Relaxed surfaces of YAgZnAs2 (P3m1)

Miller indices refer to the conventional cell with roughly a = 4.2 Å, c = 6.8 Å. A slab's termination, or an adsorbate's site, needn't be the most stable one. Unless it was free, the lattice is the bulk crystal's, which may come from another functional.

A (11-20) slab (5 Ag, 10 As, 5 Y and 5 Zn atoms), relaxed in r2SCAN:
25
Lattice="6.8673 0 0 0 7.2986 0 0 0 23.7277" pbc="T T F"
As 5.194 2.289 7.362
As 1.646 4.917 7.647
Ag 4.356 4.771 7.677
Y 6.822 7.275 7.913
Zn 2.797 2.717 8.068
Y 6.721 3.61 9.608
Ag 4.376 1.256 9.674
Zn 2.479 5.99 9.734
As 5.184 6.074 9.736
As 1.637 1.203 9.806
Y 6.713 -0.001 11.864
As 5.192 2.447 11.864
Zn 2.615 2.495 11.864
As 1.559 4.834 11.864
Ag 4.232 4.907 11.864
As 1.637 1.203 13.921
Zn 2.479 5.99 13.993
As 5.184 6.074 13.992
Ag 4.376 1.256 14.053
Y 6.721 3.61 14.119
Zn 2.797 2.717 15.66
Y 6.822 7.275 15.815
Ag 4.356 4.771 16.051
As 1.646 4.917 16.08
As 5.194 2.289 16.366

A (11-20) slab with CO added as an adsorbate (5 Ag, 10 As, 1 C, 1 O, 5 Y and 5 Zn atoms), relaxed in r2SCAN with the first 15 atoms held:
27
Lattice="6.8673 0 0 0 7.2986 0 0 0 23.7277" pbc="T T F"
As 5.194 2.289 6.112
Ag 4.356 4.771 6.427
As 1.646 4.917 6.397
Y 6.822 7.275 6.663
Zn 2.797 2.717 6.818
Ag 4.376 1.256 8.424
Y 6.721 3.61 8.358
Zn 2.479 5.99 8.484
As 5.184 6.074 8.486
As 1.637 1.203 8.556
Y 6.713 -0.001 10.614
As 5.192 2.447 10.614
Zn 2.615 2.495 10.614
As 1.559 4.834 10.614
Ag 4.232 4.907 10.614
As 1.656 1.219 12.661
Zn 2.49 6.02 12.714
As 5.179 6.04 12.747
Ag 4.386 1.231 12.817
Y 6.75 3.587 12.855
Zn 2.857 2.783 14.357
Y 6.8 7.235 14.587
As 1.705 4.932 14.8
Ag 4.445 4.865 14.985
As 5.221 2.324 15.102
C 5.3 6.441 16.539
O 4.818 6.351 17.567
